Relaxed crystal structures

LiMg3InTe5 (P1), relaxed in r2SCAN+rVV10:
{"group": "P1", "cell": {"a": 6.425, "b": 7.879, "c": 7.858, "alpha": 80.2, "beta": 65.82, "gamma": 65.92}, "sites": [["Li", "1a", 0, 0, 0], ["In", "1a", 0.8109, 0.6002, 0.8028], ["Mg", "1a", 0.5991, 0.1956, 0.597], ["Mg", "1a", 0.4074, 0.8048, 0.3968], ["Mg", "1a", 0.221, 0.3965, 0.1964], ["Te", "1a", 0.1549, 0.2938, 0.9042], ["Te", "1a", 0.9572, 0.9031, 0.6997], ["Te", "1a", 0.7594, 0.4972, 0.4979], ["Te", "1a", 0.563, 0.0973, 0.2946], ["Te", "1a", 0.3521, 0.7063, 0.0976]]}

Li2Mg3BeIn2Te8 (C2), relaxed in r2SCAN+rVV10:
{"group": "C2", "cell": {"a": 8.968, "b": 12.483, "c": 8.977, "beta": 89.89}, "sites": [["Be", "2a", 0, 0, 0], ["Mg", "2a", 0, 0.5043, 0], ["Mg", "2b", 0, 0.5043, 0.5], ["Mg", "2b", 0, 1.0013, 0.5], ["Li", "4c", 0.2437, 0.7516, 0.2423], ["In", "4c", 0.2455, 0.2525, 0.239], ["Te", "4c", -0.0003, 0.8853, 0.2269], ["Te", "4c", 0.2276, 0.1142, 0.9938], ["Te", "4c", 0.511, 0.8772, 0.7505], ["Te", "4c", 0.7496, 0.1331, 0.4974]]}

LiCaMgInTe4 (I-4), relaxed in r2SCAN+rVV10:
{"group": "I-4", "cell": {"a": 6.69, "c": 12.789}, "sites": [["Li", "2a", 0, 0, 0], ["In", "2b", 0, 0, 0.5], ["Mg", "2c", 0, 0.5, 0.25], ["Ca", "2d", 0, 0.5, 0.75], ["Te", "8g", 0.2341, 0.2668, 0.1178]]}

Li2Mg5BeIn2Te10 (P1), relaxed in r2SCAN+rVV10:
{"group": "P1", "cell": {"a": 12.701, "b": 7.722, "c": 7.793, "alpha": 80.82, "beta": 65.93, "gamma": 65.74}, "sites": [["Li", "1a", 0, 0, 0], ["Li", "1a", 0.4888, -0.0032, 0.006], ["In", "1a", 0.3937, 0.5994, 0.801], ["In", "1a", 0.9083, 0.5838, 0.8045], ["Be", "1a", 0.2947, 0.1876, 0.6045], ["Mg", "1a", 0.7942, 0.1896, 0.5995], ["Mg", "1a", 0.2023, 0.7958, 0.4099], ["Mg", "1a", 0.6917, 0.806, 0.4027], ["Mg", "1a", 0.1129, 0.3827, 0.2016], ["Mg", "1a", 0.5999, 0.3884, 0.2033], ["Te", "1a", 0.0975, 0.2759, 0.8848], ["Te", "1a", 0.569, 0.2913, 0.9036], ["Te", "1a", 0.4553, 0.9217, 0.6984], ["Te", "1a", 0.9734, 0.8989, 0.7079], ["Te", "1a", 0.3679, 0.4619, 0.5099], ["Te", "1a", 0.8747, 0.4928, 0.4972], ["Te", "1a", 0.2807, 0.0952, 0.332], ["Te", "1a", 0.7795, 0.0912, 0.292], ["Te", "1a", 0.1685, 0.706, 0.1095], ["Te", "1a", 0.6719, 0.697, 0.0967]]}

Li2Mg3BeIn2Te8 (P-4), relaxed in r2SCAN+rVV10:
{"group": "P-4", "cell": {"a": 6.338, "c": 12.513}, "sites": [["Be", "1a", 0, 0, 0], ["Mg", "1b", 0, 0, 0.5], ["Mg", "1c", 0.5, 0.5, 0], ["Mg", "1d", 0.5, 0.5, 0.5], ["Li", "2g", 0, 0.5, 0.2405], ["In", "2g", 0, 0.5, 0.7599], ["Te", "4h", 0.224, 0.2339, 0.1115], ["Te", "4h", 0.7434, 0.7532, 0.6309]]}

Li2Mg3BeIn2Te8 (P1), relaxed in r2SCAN+rVV10:
{"group": "P1", "cell": {"a": 8.963, "b": 7.696, "c": 7.3, "alpha": 90.19, "beta": 90.23, "gamma": 89.86}, "sites": [["Li", "1a", 0, 0.84, 0], ["Li", "1a", 0.4847, 0.1663, 0.5082], ["In", "1a", 0.0021, 0.1722, 0.5035], ["In", "1a", 0.4778, 0.8292, 0.0062], ["Be", "1a", 0.2416, 0.329, 0.002], ["Mg", "1a", 0.7382, 0.3322, 0.002], ["Mg", "1a", 0.2407, 0.6536, 0.5038], ["Mg", "1a", 0.7425, 0.6666, 0.5052], ["Te", "1a", -0.0062, 0.8316, 0.3744], ["Te", "1a", 0.4666, 0.1765, 0.8834], ["Te", "1a", 0.0131, 0.1829, 0.8889], ["Te", "1a", 0.4877, 0.8343, 0.3888], ["Te", "1a", 0.2491, 0.3275, 0.341], ["Te", "1a", 0.7368, 0.3252, 0.3845], ["Te", "1a", 0.2339, 0.6305, 0.8864], ["Te", "1a", 0.7436, 0.6772, 0.8858]]}

LiMg2InTe4 (Pmn21), no spin, relaxed in r2SCAN+rVV10:
{"group": "Pmn2_1", "cell": {"a": 9.118, "b": 7.835, "c": 7.423}, "sites": [["Li", "2a", 0, 0.1612, 0], ["Mg", "4b", 0.2481, 0.3321, 0.4989], ["In", "2a", 0, 0.8292, 0.4982], ["Te", "2a", 0, 0.1642, 0.629], ["Te", "2a", 0, 0.831, 0.1209], ["Te", "4b", 0.2459, 0.3318, 0.1222]]}
